Relaxed crystal structures

Ga2S3 (R-3m), relaxed in r2SCAN+D4:
{"group": "R-3m", "cell": {"a": 3.524, "c": 26.325}, "sites": [["Ga", "6c", 0, 0, 0.3977], ["S", "3a", 0, 0, 0], ["S", "6c", 0, 0, 0.226]]}

Al2S3 (R-3m), relaxed in r2SCAN+D4:
{"group": "R-3m", "cell": {"a": 3.474, "c": 26.473}, "sites": [["Al", "6c", 0, 0, 0.3968], ["S", "3a", 0, 0, 0], ["S", "6c", 0, 0, 0.2281]]}

Al2Se3 (R-3m), relaxed in r2SCAN+D4:
{"group": "R-3m", "cell": {"a": 3.663, "c": 27.909}, "sites": [["Al", "6c", 0, 0, 0.3967], ["Se", "3a", 0, 0, 0], ["Se", "6c", 0, 0, 0.2267]]}

Ga2Se3 (R-3m), relaxed in r2SCAN+D4:
{"group": "R-3m", "cell": {"a": 3.707, "c": 27.501}, "sites": [["Ga", "6c", 0, 0, 0.3979], ["Se", "3a", 0, 0, 0], ["Se", "6c", 0, 0, 0.224]]}

Y2Se3 (R-3m), relaxed in r2SCAN+D4:
{"group": "R-3m", "cell": {"a": 4.135, "c": 29.088}, "sites": [["Y", "6c", 0, 0, 0.3976], ["Se", "3a", 0, 0, 0], ["Se", "6c", 0, 0, 0.2227]]}

Al2Te3 (R-3m), relaxed in r2SCAN+D4:
{"group": "R-3m", "cell": {"a": 4.002, "c": 29.739}, "sites": [["Al", "6c", 0, 0, 0.397], ["Te", "3a", 0, 0, 0], ["Te", "6c", 0, 0, 0.2238]]}
